Relaxed crystal structures

HgZnI2 (I-4m2), relaxed in r2SCAN:
{"group": "I-4m2", "cell": {"a": 4.152, "c": 17.644}, "sites": [["Zn", "2c", 0, 0.5, 0.25], ["Hg", "2b", 0, 0, 0.5], ["I", "4e", 0, 0, 0.1585]]}

K2ZnP (R-3m), relaxed in r2SCAN:
{"group": "R-3m", "cell": {"a": 5.64, "c": 32.727}, "sites": [["Zn", "6c", 0, 0, 0.0361], ["P", "6c", 0, 0, 0.1021], ["K", "6c", 0, 0, 0.2023], ["K", "6c", 0, 0, 0.4012]]}

HgZnAs2 (P42/m), relaxed in r2SCAN:
{"group": "P4_2/m", "cell": {"a": 5.561, "c": 7.017}, "sites": [["Zn", "2e", 0, 0, 0.25], ["Hg", "2b", 0.5, 0.5, 0], ["As", "4j", 0.3029, 0.0979, 0]]}

Cs2ZnSn (Cmcm), relaxed in r2SCAN:
{"group": "Cmcm", "cell": {"a": 12.082, "b": 8.26, "c": 7.075}, "sites": [["Cs", "8g", 0.1645, 0.6615, 0.25], ["Zn", "4a", 0, 0, 0], ["Sn", "4c", 0, 0.2273, 0.25]]}

HgZnSe2 (C2/c), relaxed in r2SCAN:
{"group": "C2/c", "cell": {"a": 4.859, "b": 6.498, "c": 12.656, "beta": 86.99}, "sites": [["Zn", "4e", 0, 0.3178, 0.25], ["Hg", "4a", 0, 0, 0], ["Se", "8f", 0.1814, 0.6047, 0.3608]]}

HgZnSe2 (Ibam), relaxed in r2SCAN:
{"group": "Ibam", "cell": {"a": 6.732, "b": 9.164, "c": 6.642}, "sites": [["Zn", "4a", 0, 0, 0.25], ["Hg", "4d", 0.5, 0, 0], ["Se", "8j", 0.1904, 0.1473, 0]]}
